Relaxed structures from a DFT study of the midpoint of the slip by 1/6[11-2] on (111) in a random fcc Cu0.917Pt0.083 alloy

They can include metastable forms and reference structures, such as a clean host or a free molecule. Learned potentials proposed many of the starting structures, and made any amorphous part.

The alloy (Cu66Pt6), relaxed in r2SCAN with the slip held at 50% of its length:
72
Lattice="7.6709 -4.4288 0 0 8.8576 0 0.6392 0.3691 12.5707" pbc="T T T"
Cu 1.274 0.741 1.026
Cu 2.57 2.959 1.048
Cu 5.131 -1.501 1.086
Cu 7.651 -1.503 1.059
Cu 2.596 -1.436 1.056
Cu 3.863 0.725 1.059
Cu 6.374 0.72 1.093
Cu 5.12 2.968 1.091
Cu 7.669 2.995 1.07
Pt 1.285 5.186 1.056
Cu 3.881 5.173 1.059
Cu 6.397 5.16 1.062
Cu 7.634 -2.97 3.145
Cu 3.868 -0.765 3.149
Pt 2.558 1.465 3.148
Cu 3.878 3.713 3.125
Cu 1.252 8.09 3.137
Cu 6.387 -0.747 3.155
Cu 5.152 1.475 3.151
Cu 7.649 1.485 3.179
Cu 1.228 3.686 3.157
Cu 6.392 3.691 3.153
Cu 2.587 5.948 3.15
Cu 5.131 5.904 3.153
Cu 6.392 -2.215 5.232
Cu 2.513 -0.057 5.223
Cu 5.133 -0.015 5.206
Cu 7.629 -0.004 5.244
Cu 3.879 2.218 5.23
Cu 6.394 2.217 5.23
Pt 2.558 4.435 5.246
Cu 5.148 4.441 5.234
Cu 7.649 4.42 5.227
Cu 1.242 6.656 5.233
Cu 3.86 6.669 5.242
Cu 1.234 2.187 5.271
Cu 5.129 -1.507 7.33
Cu 7.653 -1.482 7.329
Cu 1.216 0.719 7.327
Pt 3.796 0.705 7.296
Cu 6.407 0.727 7.306
Cu 5.118 2.983 7.304
Cu 7.655 2.953 7.293
Cu 1.254 5.159 7.336
Cu 6.386 5.183 7.301
Cu 2.514 7.331 7.324
Cu 2.522 2.955 7.366
Cu 3.855 5.175 7.357
Cu 7.734 1.465 9.333
Cu 6.409 3.766 9.331
Cu 7.658 -2.94 9.402
Cu 3.795 -0.789 9.439
Cu 6.42 -0.762 9.433
Cu 2.497 1.469 9.438
Cu 1.277 3.677 9.404
Cu 3.823 3.72 9.423
Cu 2.554 5.892 9.399
Cu 5.106 5.918 9.41
Cu 1.253 8.111 9.397
Pt 5.141 1.493 9.491
Cu 0.687 0.412 11.536
Cu 3.232 0.396 11.547
Cu 1.918 2.6 11.549
Pt 7.031 2.593 11.51
Cu 0.639 4.765 11.508
Cu 3.211 4.817 11.519
Cu 5.75 4.829 11.537
Cu 1.984 7.065 11.509
Cu 7.042 -1.868 11.558
Cu 4.5 -1.844 11.559
Cu 5.756 0.299 11.638
Cu 4.425 2.624 11.63

The alloy (Cu66Pt6), relaxed in r2SCAN with the slip held at 50% of its length:
72
Lattice="7.6711 -4.4289 0 0 8.8578 0 -0.6393 0.3691 12.5866" pbc="T T T"
Cu 0.645 5.55 1.15
Cu 4.47 -1.104 1.192
Cu 6.984 -1.066 1.155
Cu 3.265 1.104 1.212
Cu 5.755 1.111 1.207
Cu 1.983 3.35 1.153
Cu 4.503 3.319 1.189
Cu 7.034 3.29 1.244
Cu 3.215 5.534 1.168
Cu 5.725 5.546 1.174
Cu 1.953 7.724 1.184
Pt 0.685 1.153 1.279
Cu 5.739 4.055 3.246
Cu 4.463 -2.57 3.257
Cu 6.965 -2.564 3.292
Cu 3.214 -0.364 3.288
Cu 5.709 -0.349 3.285
Cu 4.489 1.856 3.285
Cu 7.023 1.868 3.287
Pt 0.639 4.065 3.271
Cu 3.236 4.063 3.258
Cu 1.95 6.292 3.26
Cu 0.687 8.446 3.303
Cu 1.984 1.844 3.354
Cu 3.2 -1.816 5.335
Cu 4.455 4.796 5.313
Cu 5.723 -1.802 5.37
Cu 1.954 0.368 5.39
Cu 4.463 0.391 5.376
Cu 7.003 0.379 5.399
Cu 0.648 2.6 5.417
Cu 3.201 2.578 5.374
Cu 5.74 2.555 5.359
Cu 1.919 4.791 5.362
Pt 7.036 4.793 5.371
Cu 0.665 6.974 5.369
Cu 4.447 3.265 7.398
Cu 7.053 3.264 7.441
Pt 3.187 5.536 7.45
Cu 5.767 -3.265 7.45
Cu 1.907 -1.084 7.462
Cu 4.476 -1.062 7.46
Cu 7.019 -1.09 7.47
Cu 0.656 1.117 7.492
Cu 3.184 1.102 7.469
Cu 5.739 1.099 7.461
Cu 1.891 3.288 7.474
Cu 0.605 5.519 7.463
Cu 7.032 -2.545 9.526
Cu 0.672 -0.388 9.519
Cu 5.745 -0.364 9.549
Cu 7.041 1.8 9.545
Pt 5.707 4.016 9.478
Cu 0.627 4.054 9.545
Cu 4.461 -2.538 9.573
Cu 3.19 -0.369 9.556
Cu 1.908 1.828 9.555
Cu 4.437 1.794 9.554
Cu 3.138 4.024 9.57
Cu 1.903 6.277 9.568
Cu 3.197 -1.84 11.642
Cu 5.727 -1.807 11.628
Cu 1.97 0.365 11.644
Cu 4.481 0.364 11.649
Cu 7.036 0.366 11.618
Cu 0.658 2.619 11.6
Cu 3.186 2.581 11.646
Cu 1.913 4.803 11.618
Cu 4.418 4.805 11.641
Pt 7.04 4.782 11.637
Cu 0.677 6.971 11.622
Cu 5.74 2.536 11.664

The alloy (Cu66Pt6), relaxed in r2SCAN with the slip held at 50% of its length:
72
Lattice="7.6711 -4.4289 0 0 8.8578 0 0 -0.7381 12.5828" pbc="T T T"
Cu 2.59 -1.517 1.122
Cu 5.11 -1.468 1.116
Cu 7.632 -1.428 1.06
Cu 3.891 0.746 1.139
Cu 6.395 0.739 1.117
Cu 2.625 3.006 1.051
Cu 5.135 2.958 1.103
Cu 1.291 5.159 1.128
Cu 3.849 5.178 1.116
Cu 0.008 7.323 1.14
Cu 6.362 -3.672 1.155
Pt 1.331 0.771 1.215
Cu 3.873 2.947 3.236
Cu 6.372 2.942 3.231
Pt 1.288 2.96 3.239
Cu 1.31 7.385 3.233
Cu 7.605 -3.692 3.311
Cu 3.853 -1.475 3.269
Cu 6.361 -1.462 3.254
Cu 5.132 0.735 3.273
Cu 7.665 0.781 3.255
Cu 2.581 5.208 3.258
Cu 5.097 5.177 3.263
Cu 2.631 0.709 3.367
Cu 6.379 1.445 5.341
Cu 2.557 3.691 5.345
Cu 5.091 3.686 5.304
Cu 1.301 5.874 5.344
Cu 3.841 5.935 5.328
Cu 6.365 -2.907 5.363
Cu 2.589 -0.748 5.377
Cu 5.105 -0.72 5.356
Cu 7.647 -0.722 5.369
Cu 1.287 1.499 5.401
Cu 3.842 1.471 5.365
Pt 0.004 8.102 5.362
Cu 5.115 -2.169 7.446
Cu 3.822 -0.007 7.45
Cu 6.379 -0.01 7.438
Cu 5.089 2.158 7.384
Cu 1.245 4.411 7.444
Pt 3.825 4.432 7.443
Cu 6.406 4.486 7.437
Cu 0.019 6.581 7.433
Cu 2.542 6.665 7.448
Cu 7.661 -2.193 7.454
Cu 1.295 0.01 7.476
Cu 2.532 2.183 7.457
Cu 3.829 -1.48 9.536
Cu 6.386 -1.473 9.529
Cu 2.549 0.721 9.535
Cu 5.082 0.683 9.524
Cu 0.003 0.78 9.509
Cu 1.267 2.947 9.533
Pt 6.345 2.917 9.468
Cu 0.008 5.119 9.526
Cu 1.309 7.363 9.51
Cu 3.776 2.917 9.559
Cu 2.536 5.171 9.56
Cu 5.102 5.212 9.564
Cu 6.366 -2.91 11.613
Cu 2.605 -0.752 11.615
Cu 5.116 -0.748 11.619
Cu 6.377 1.425 11.628
Cu 1.303 1.515 11.594
Cu 3.844 1.462 11.608
Cu 0.003 3.695 11.605
Cu 2.552 3.703 11.608
Cu 5.067 3.696 11.638
Cu 1.301 5.86 11.621
Cu 3.833 5.907 11.623
Pt 0.004 8.119 11.626

The alloy (Cu66Pt6), relaxed in r2SCAN with the slip held at 50% of its length:
72
Lattice="7.6711 -4.4289 0 0 8.8578 0 0.6393 0.3691 12.5732" pbc="T T T"
Cu 5.109 -1.47 1.101
Cu 7.644 -1.438 1.095
Cu 6.398 0.739 1.108
Cu 3.9 0.75 1.121
Cu 7.673 2.908 1.132
Cu 2.614 2.992 1.099
Cu 5.135 2.953 1.109
Cu 1.285 5.176 1.09
Cu 3.844 5.173 1.087
Cu 6.352 5.179 1.123
Cu 2.593 7.352 1.099
Pt 1.342 0.768 1.178
Cu 7.586 -2.939 3.178
Cu 3.838 -0.722 3.189
Cu 6.334 -0.73 3.191
Cu 5.141 1.486 3.195
Cu 7.659 1.486 3.202
Pt 1.289 3.705 3.246
Cu 3.901 3.708 3.175
Cu 6.404 3.683 3.186
Cu 2.595 5.933 3.168
Cu 5.092 5.917 3.16
Cu 1.303 8.058 3.18
Cu 2.626 1.486 3.292
Cu 4.488 -1.823 5.288
Cu 7.031 -1.795 5.332
Pt 0.658 0.37 5.315
Cu 5.751 0.39 5.344
Cu 4.453 2.569 5.318
Cu 7.007 2.563 5.328
Cu 3.158 4.775 5.286
Cu 5.723 4.792 5.269
Cu 1.942 6.979 5.332
Cu 3.251 0.359 5.375
Cu 1.94 2.598 5.44
Cu 0.605 4.829 5.414
Cu 7.047 -3.272 7.404
Cu 3.187 -1.088 7.427
Cu 5.759 -1.067 7.42
Cu 4.466 1.103 7.438
Cu 7.013 1.107 7.441
Cu 5.718 3.265 7.356
Cu 1.886 5.523 7.438
Pt 4.459 5.534 7.399
Cu 0.659 7.701 7.401
Cu 1.935 1.108 7.467
Cu 0.628 3.338 7.456
Cu 3.175 3.293 7.454
Pt 6.984 4.02 9.442
Cu 5.741 -2.543 9.528
Cu 1.952 -0.395 9.489
Cu 4.471 -0.372 9.514
Cu 7.023 -0.364 9.517
Cu 3.187 1.832 9.522
Cu 5.714 1.796 9.517
Cu 0.641 1.885 9.494
Cu 4.417 4.03 9.54
Cu 1.905 4.056 9.525
Cu 0.647 6.229 9.511
Cu 3.181 6.273 9.537
Cu 4.475 -1.847 11.594
Cu 7.008 -1.802 11.597
Pt 0.642 0.369 11.599
Cu 3.25 0.358 11.583
Cu 5.757 0.361 11.601
Cu 7.015 2.533 11.614
Cu 1.94 2.629 11.584
Cu 4.476 2.579 11.605
Cu 0.639 4.8 11.595
Cu 3.193 4.8 11.599
Cu 5.706 4.798 11.611
Cu 1.942 6.968 11.597

The alloy (Cu66Pt6), relaxed in r2SCAN with the slip held at 50% of its length:
72
Lattice="7.6711 -4.4289 0 0 8.8578 0 -0.6393 0.3691 12.5832" pbc="T T T"
Cu -0.038 2.978 1.05
Cu 5.113 -1.47 1.077
Cu 3.904 0.746 1.089
Cu 6.401 0.741 1.085
Cu 2.62 2.987 1.057
Cu 5.136 2.957 1.091
Cu 1.282 5.182 1.059
Cu 3.841 5.176 1.081
Cu 6.354 5.183 1.118
Cu 0.003 7.346 1.13
Cu 2.592 7.352 1.092
Pt 1.338 0.761 1.161
Cu 5.101 -2.937 3.151
Cu 3.854 -0.727 3.16
Cu 6.355 -0.718 3.163
Cu -0.055 1.483 3.195
Cu 2.624 1.469 3.239
Cu 5.135 1.491 3.172
Pt 1.274 3.69 3.169
Cu 3.879 3.698 3.16
Cu 6.378 3.687 3.169
Cu -0.012 5.931 3.191
Cu 2.579 5.925 3.165
Cu 1.313 8.08 3.212
Cu 3.851 -2.185 5.199
Cu 6.356 -2.161 5.246
Cu 5.11 0.023 5.247
Cu 2.56 4.403 5.246
Cu 5.067 4.447 5.241
Pt 0.003 0.001 5.307
Cu 2.608 -0.016 5.273
Cu 1.29 2.222 5.322
Cu 3.843 2.2 5.253
Cu 6.369 2.2 5.276
Cu -0.032 4.443 5.295
Cu 1.311 6.601 5.29
Cu 4.455 3.267 7.348
Cu 5.802 -3.311 7.351
Cu 1.885 -1.067 7.416
Cu 4.481 -1.074 7.386
Cu 7.025 -1.103 7.417
Cu 3.18 1.109 7.407
Cu 5.74 1.085 7.405
Cu 1.892 3.31 7.435
Cu 7.039 3.259 7.44
Cu 0.59 5.527 7.433
Pt 3.184 5.551 7.39
Cu 0.658 1.135 7.485
Pt 5.696 4.029 9.445
Cu 4.465 -2.541 9.514
Cu 7.03 -2.546 9.48
Cu 3.197 -0.377 9.492
Cu 5.747 -0.372 9.491
Cu 1.919 1.837 9.513
Cu 4.443 1.791 9.488
Cu 7.032 1.797 9.512
Cu 3.137 4.034 9.526
Cu 0.625 4.054 9.505
Cu 1.899 6.275 9.523
Cu 0.672 8.467 9.493
Pt 7.029 -4.058 11.597
Cu 5.725 -1.804 11.578
Cu 1.973 0.357 11.572
Cu 4.483 0.36 11.58
Cu 7.031 0.366 11.578
Cu 5.738 2.534 11.608
Cu 0.664 2.625 11.567
Cu 3.208 2.578 11.585
Cu 1.913 4.801 11.584
Cu 4.422 4.804 11.611
Cu 0.662 6.971 11.591
Cu 3.194 7.012 11.585

The alloy (Cu66Pt6), relaxed in r2SCAN with the slip held at 50% of its length:
72
Lattice="7.6711 -4.4289 0 0 8.8578 0 0 -0.7381 12.583" pbc="T T T"
Cu 7.641 -1.441 1.049
Cu 2.618 2.986 1.039
Cu 1.291 5.184 1.044
Cu 6.354 -3.676 1.098
Cu 2.592 -1.503 1.081
Cu 5.114 -1.468 1.085
Cu 3.897 0.744 1.071
Cu 6.4 0.74 1.069
Pt 1.332 0.76 1.133
Cu 5.131 2.951 1.065
Cu 3.847 5.175 1.071
Cu 0.001 7.343 1.1
Cu 5.126 1.48 3.15
Cu 3.879 3.697 3.14
Cu 6.375 3.68 3.129
Cu 5.105 -2.935 3.155
Cu 7.614 -2.933 3.168
Cu 1.313 -0.78 3.179
Cu 3.848 -0.731 3.165
Cu 6.355 -0.72 3.171
Cu 2.616 1.471 3.211
Cu 7.659 1.495 3.157
Pt 1.286 3.702 3.167
Cu 2.591 5.928 3.156
Cu 3.844 -2.186 5.226
Cu 3.835 2.206 5.224
Cu 6.381 2.181 5.219
Cu 5.089 4.434 5.207
Cu 1.307 6.604 5.242
Pt 7.664 -4.425 5.253
Cu 6.364 -2.178 5.272
Cu 2.589 0.004 5.259
Cu 5.105 0.018 5.251
Cu 7.647 0.005 5.296
Cu 1.285 2.229 5.296
Cu 2.568 4.426 5.258
Cu 5.075 2.909 7.226
Cu 2.555 -1.434 7.325
Cu 5.12 -1.419 7.345
Cu 6.377 0.744 7.346
Cu 3.824 0.751 7.337
Cu 2.524 2.916 7.331
Cu 0.033 7.322 7.285
Cu 6.401 -3.691 7.401
Cu 7.652 -1.475 7.37
Cu 1.289 0.74 7.377
Cu 1.253 5.146 7.361
Pt 3.828 5.179 7.368
Pt 6.343 2.908 9.388
Cu 1.3 7.371 9.439
Cu 3.824 -1.497 9.48
Cu 6.382 -1.488 9.494
Cu 2.559 0.735 9.481
Cu 5.077 0.667 9.483
Cu 7.666 0.678 9.486
Cu 0.012 0.794 9.485
Cu 1.276 2.954 9.485
Cu 3.788 2.952 9.451
Cu 2.526 5.168 9.548
Cu 5.11 5.206 9.565
Cu 2.605 -0.747 11.545
Cu 6.372 -2.908 11.595
Cu 5.119 -0.75 11.574
Cu 6.375 1.426 11.579
Cu 1.306 1.52 11.552
Cu 3.844 1.476 11.554
Cu 0.004 3.689 11.566
Cu 2.564 3.691 11.568
Cu 5.065 3.685 11.586
Pt 7.662 3.687 11.563
Cu 1.295 5.868 11.576
Cu 3.832 5.909 11.594

The alloy (Cu66Pt6), relaxed in r2SCAN with the slip held at 50% of its length:
72
Lattice="7.6711 -4.4289 0 0 8.8578 0 0.6393 0.3691 12.5674" pbc="T T T"
Cu 7.641 -1.45 1.018
Cu 2.616 2.988 1.034
Cu 1.285 5.195 1.033
Cu 5.122 -1.475 1.064
Cu 3.902 0.74 1.069
Cu 6.404 0.731 1.084
Pt 1.321 0.754 1.085
Cu 5.126 2.948 1.09
Cu 7.674 2.926 1.08
Cu 3.841 5.183 1.084
Cu 6.364 5.181 1.074
Cu 2.593 7.361 1.066
Cu 7.624 -2.94 3.143
Cu 3.855 -0.735 3.149
Pt 1.278 3.706 3.145
Cu 3.873 3.694 3.149
Cu 6.377 3.681 3.121
Cu 2.586 5.932 3.147
Cu 5.11 5.915 3.14
Cu 6.355 -0.725 3.152
Cu 2.613 1.47 3.19
Cu 5.124 1.48 3.162
Cu 7.656 1.507 3.151
Cu 1.318 8.083 3.154
Cu 6.369 -2.178 5.233
Cu 2.594 -0.001 5.236
Cu 5.104 0.016 5.24
Cu 6.372 2.189 5.237
Cu 2.557 4.426 5.241
Cu 5.095 4.422 5.2
Pt 7.673 4.423 5.234
Cu 1.295 6.611 5.234
Cu 3.844 6.669 5.203
Cu 7.638 0.016 5.262
Cu 1.293 2.232 5.27
Cu 3.843 2.21 5.251
Cu 7.657 -1.452 7.309
Cu 5.119 -1.442 7.32
Cu 1.301 0.749 7.33
Cu 3.824 0.731 7.326
Cu 6.373 0.733 7.324
Cu 2.531 2.919 7.339
Cu 5.106 2.909 7.32
Cu 7.674 2.905 7.323
Cu 1.236 5.16 7.329
Pt 3.828 5.165 7.331
Cu 6.403 5.201 7.329
Cu 2.55 7.397 7.301
Cu 7.674 -2.883 9.323
Cu 1.332 8.078 9.325
Cu 3.832 -0.755 9.401
Cu 6.375 -0.724 9.394
Cu 2.53 1.448 9.404
Cu 5.064 1.428 9.417
Cu 7.664 1.439 9.417
Cu 1.253 3.689 9.398
Cu 2.535 5.889 9.436
Cu 3.771 3.647 9.451
Pt 6.389 3.679 9.455
Cu 5.114 5.941 9.461
Cu 7.001 -1.82 11.518
Pt 0.603 0.351 11.462
Cu 3.257 0.373 11.519
Cu 1.957 2.628 11.508
Cu 0.654 4.791 11.54
Cu 1.934 6.988 11.539
Cu 4.465 -1.831 11.567
Cu 5.771 0.354 11.553
Cu 7.019 2.506 11.624
Cu 4.5 2.583 11.556
Cu 3.199 4.815 11.558
Cu 5.681 4.809 11.631
